Relaxed structures: P-62m Pd2Si(11-21) on P-6m2 WC(11-20)

2 cells of Pd2Si(11-21) on 8 of WC(11-20), with [11-2-6] along [1-103]; the film is strained by +4.6% and +2.3% in the plane and −2.8% along its normal. The learned potential PET-MAD placed the film on the substrate, for up to three pairs of terminations. DFT then relaxed up to 6 Å on each side of the interface, with the rest of the substrate held and the rest of the film rigid, and the same atoms of each slab alone.

The strained slab of P-62m Pd2Si(11-21) alone (60 Pd and 30 Si atoms), relaxed in r2SCAN+rVV10:
90
Lattice="-8.4986 -5.0315 0 5.6658 -10.0629 0 0 0 23.04" pbc="T T F"
Si 0.268 -9.959 6.544
Si -6.814 -7.443 6.544
Pd -0.82 -12.102 6.636
Pd 2.732 -8.879 6.628
Pd -4.35 -6.363 6.628
Pd 0.597 -4.555 6.636
Si 5.124 -9.238 6.689
Si -1.958 -6.722 6.689
Pd -2.101 -9.226 6.828
Pd -0.685 -1.679 6.828
Pd -3.698 -11.857 6.869
Pd 1.98 -11.658 6.864
Pd -5.102 -9.142 6.865
Pd -2.282 -4.31 6.87
Si 2.465 -6.329 7.107
Si -4.618 -3.813 7.107
Pd 0.265 -7.596 7.242
Pd -6.817 -5.08 7.242
Si 3.412 -10.404 8.438
Si -3.671 -7.889 8.438
Si -1.91 -11.108 8.486
Si -0.493 -3.56 8.486
Pd -2.744 -13.451 8.884
Pd 0.998 -9.97 8.87
Pd -6.085 -7.454 8.87
Pd -1.327 -5.904 8.884
Pd 0.013 -12.798 9.137
Pd 2.912 -7.852 9.141
Pd -4.17 -5.336 9.141
Pd 1.43 -5.25 9.137
Pd -4.168 -10.323 9.202
Pd -2.751 -2.776 9.202
Pd -1.681 -8.835 9.559
Pd -0.265 -1.288 9.559
Si 0.474 -7.555 9.674
Si -6.608 -5.039 9.674
Si -4.076 -12.45 10.903
Si 1.123 -11.604 10.864
Pd 3.235 -10.087 10.939
Si -5.96 -9.088 10.864
Pd -3.848 -7.572 10.939
Si -2.659 -4.903 10.903
Pd -1.679 -11.373 10.966
Pd -0.263 -3.826 10.966
Pd 0.47 -9.333 11.445
Pd -6.612 -6.817 11.445
Pd -2.468 -14.202 11.453
Pd -1.051 -6.655 11.453
Pd 1.88 -6.716 11.483
Pd -5.202 -4.2 11.483
Pd -4.157 -10.267 11.969
Si -1.969 -8.98 12.013
Pd -2.74 -2.72 11.969
Si -0.552 -1.433 12.013
Si -1.198 -12.948 13.044
Si 0.218 -5.4 13.044
Si 2.135 -8.757 13.054
Si -4.948 -6.241 13.054
Pd -3.969 -12.781 13.35
Pd 0.873 -11.369 13.325
Pd -6.209 -8.853 13.325
Pd -2.552 -5.233 13.35
Pd -1.882 -10.718 13.739
Pd 3.675 -10.501 13.724
Pd -3.407 -7.985 13.724
Pd -0.466 -3.171 13.739
Pd -0.455 -8.163 13.791
Pd -7.537 -5.647 13.791
Pd 2.013 -6.577 14.142
Pd -5.069 -4.062 14.142
Si -4.305 -10.318 14.413
Si -2.888 -2.771 14.413
Pd -1.661 -12.933 15.444
Pd -0.245 -5.386 15.444
Si -0.332 -10.167 15.508
Si 4.79 -9.365 15.537
Pd 1.972 -9.129 15.482
Si -2.292 -6.849 15.537
Pd -5.11 -6.613 15.482
Si 1.085 -2.62 15.508
Pd -4.47 -12.136 16.043
Pd 1.113 -12.045 16.025
Pd -2.747 -9.373 15.98
Pd -3.053 -4.589 16.043
Pd 2.53 -4.498 16.025
Pd -1.33 -1.826 15.98
Pd -0.382 -7.964 16.523
Si 1.645 -6.756 16.478
Pd -7.464 -5.448 16.523
Si -5.437 -4.24 16.478
